Relaxed surfaces of MnTe4Cu4 (P-3m1)

Miller indices refer to the conventional cell with roughly a = 4.2 Å, c = 13.5 Å. A slab's termination, or an adsorbate's site, needn't be the most stable one. Unless it was free, the lattice is the bulk crystal's, which may come from another functional.

A (0001) slab (8 Cu, 2 Mn and 8 Te atoms), relaxed in RPBE:
18
Lattice="3.9947 0 0 -1.9973 3.4595 0 0 0 39.9025" pbc="T T F"
Te 0 2.306 5.471
Cu 1.997 1.153 6.68
Cu 0 2.306 8.035
Te 1.997 1.153 9.475
Mn 0 0 11.201
Te 0 2.306 12.927
Cu 1.997 1.153 14.367
Cu 0 2.306 15.722
Te 1.997 1.153 16.931
Te 0 2.306 22.971
Cu 1.997 1.153 24.181
Cu 0 2.306 25.536
Te 1.997 1.153 26.975
Mn 0 0 28.701
Te 0 2.306 30.427
Cu 1.997 1.153 31.868
Cu 0 2.306 33.222
Te 1.997 1.153 34.432

A (0001) slab with H added as an adsorbate (24 Cu, 1 H, 6 Mn and 24 Te atoms, net moment 0.1 μB), relaxed in RPBE with the first 27 atoms held:
55
Lattice="0 6.919 0 -5.992 3.4595 0 0 0 39.9025" pbc="T T F"
Te -3.995 2.306 4.221
Te 0 2.306 4.221
Te -1.997 5.766 4.221
Cu -1.997 1.153 5.43
Cu -3.995 4.613 5.43
Cu 0 4.613 5.43
Cu -3.995 2.306 6.785
Cu 0 2.306 6.785
Cu -1.997 5.766 6.785
Te -1.997 1.153 8.225
Te -3.995 4.613 8.225
Te 0 4.613 8.225
Mn 0 0 9.951
Mn -1.997 3.46 9.951
Mn -3.995 6.919 9.951
Te -3.995 2.306 11.677
Te 0 2.306 11.677
Te -1.997 5.766 11.677
Cu -1.997 1.153 13.117
Cu -3.995 4.613 13.117
Cu 0 4.613 13.117
Cu -3.995 2.306 14.472
Cu 0 2.306 14.472
Cu -1.997 5.766 14.472
Te -1.997 1.153 15.681
Te -3.995 4.613 15.681
Te 0 4.613 15.681
Te -3.998 2.318 21.37
Te 0 2.323 21.366
Te -1.994 5.777 21.37
Cu -1.998 1.168 22.573
Cu -3.994 4.627 22.573
Cu 0 4.624 22.583
Cu -3.997 2.324 23.931
Cu 0 2.311 23.926
Cu -1.995 5.784 23.931
Te -2 1.17 25.372
Te -3.992 4.63 25.372
Te 0 4.616 25.377
Mn 0 0.012 27.067
Mn -1.997 3.474 27.103
Mn -3.995 6.934 27.103
Te -3.997 2.33 28.811
Te 0 2.293 28.832
Te -1.995 5.79 28.811
Cu 0 4.605 30.246
Cu -2.016 1.194 30.265
Cu -3.976 4.654 30.265
Cu -4.043 2.348 31.548
Cu -1.949 5.808 31.548
Cu 0 2.343 31.601
Te -3.896 4.593 32.846
Te 0 4.645 32.823
Te -2.096 8.053 32.846
H 0 1.301 32.879

A (0001) slab with H added as an adsorbate (24 Cu, 1 H, 6 Mn and 24 Te atoms, net moment 0.2 μB), relaxed in RPBE with the first 27 atoms held:
55
Lattice="0 6.919 0 -5.992 3.4595 0 0 0 39.9025" pbc="T T F"
Te -3.995 2.306 4.221
Te 0 2.306 4.221
Te -1.997 5.766 4.221
Cu -1.997 1.153 5.43
Cu -3.995 4.613 5.43
Cu 0 4.613 5.43
Cu -3.995 2.306 6.785
Cu 0 2.306 6.785
Cu -1.997 5.766 6.785
Te -1.997 1.153 8.225
Te -3.995 4.613 8.225
Te 0 4.613 8.225
Mn 0 0 9.951
Mn -1.997 3.46 9.951
Mn -3.995 6.919 9.951
Te -3.995 2.306 11.677
Te 0 2.306 11.677
Te -1.997 5.766 11.677
Cu -1.997 1.153 13.117
Cu -3.995 4.613 13.117
Cu 0 4.613 13.117
Cu -3.995 2.306 14.472
Cu 0 2.306 14.472
Cu -1.997 5.766 14.472
Te -1.997 1.153 15.681
Te -3.995 4.613 15.681
Te 0 4.613 15.681
Te -0.235 2.442 21.235
Te -2.23 5.906 21.242
Te -4.232 9.357 21.242
Cu -2.23 1.292 22.449
Cu -4.229 4.748 22.442
Cu -0.236 4.745 22.449
Cu -0.227 2.437 23.796
Cu -2.232 5.903 23.803
Cu -4.231 9.36 23.803
Te -2.225 1.293 25.247
Te -4.227 4.747 25.243
Te -0.235 4.74 25.247
Mn -2.223 3.59 26.973
Mn -4.228 7.057 26.954
Mn -0.236 7.052 26.954
Te -4.231 2.446 28.672
Te -0.203 2.424 28.727
Te -2.236 5.901 28.672
Cu -2.229 1.306 30.11
Cu -0.248 4.737 30.11
Cu -4.235 4.751 30.174
Cu -2.202 5.946 31.387
Cu -4.253 9.312 31.387
Cu -0.343 2.504 31.491
Te -0.24 4.822 32.692
Te -2.298 8.176 32.692
Te -3.954 4.589 32.756
H -5.526 5.497 32.897

A (0001) slab (24 Cu, 6 Mn and 24 Te atoms), relaxed in RPBE with the first 27 atoms held:
54
Lattice="0 6.919 0 -5.992 3.4595 0 0 0 39.9025" pbc="T T F"
Te -3.995 2.306 4.221
Te 0 2.306 4.221
Te -1.997 5.766 4.221
Cu -1.997 1.153 5.43
Cu -3.995 4.613 5.43
Cu 0 4.613 5.43
Cu -3.995 2.306 6.785
Cu 0 2.306 6.785
Cu -1.997 5.766 6.785
Te -1.997 1.153 8.225
Te -3.995 4.613 8.225
Te 0 4.613 8.225
Mn 0 0 9.951
Mn -1.997 3.46 9.951
Mn -3.995 6.919 9.951
Te -3.995 2.306 11.677
Te 0 2.306 11.677
Te -1.997 5.766 11.677
Cu -1.997 1.153 13.117
Cu -3.995 4.613 13.117
Cu 0 4.613 13.117
Cu -3.995 2.306 14.472
Cu 0 2.306 14.472
Cu -1.997 5.766 14.472
Te -1.997 1.153 15.681
Te -3.995 4.613 15.681
Te 0 4.613 15.681
Te -4.32 2.494 21.241
Te -0.326 2.495 21.241
Te -2.323 5.953 21.241
Cu -2.323 1.34 22.45
Cu -4.321 4.801 22.449
Cu -0.325 4.801 22.45
Cu -4.319 2.495 23.803
Cu -0.326 2.495 23.804
Cu -2.323 5.953 23.803
Te -2.323 1.34 25.245
Te -4.32 4.801 25.245
Te -0.325 4.801 25.245
Mn -0.325 0.188 26.972
Mn -2.323 3.647 26.97
Mn -4.32 7.107 26.972
Te -4.32 2.494 28.699
Te -0.326 2.494 28.698
Te -2.323 5.953 28.699
Cu -2.322 1.34 30.14
Cu -4.32 4.801 30.14
Cu -0.325 4.801 30.14
Cu -4.32 2.494 31.493
Cu -0.324 2.494 31.494
Cu -2.322 5.954 31.493
Te -2.323 1.341 32.703
Te -4.319 4.8 32.703
Te -0.326 4.8 32.703
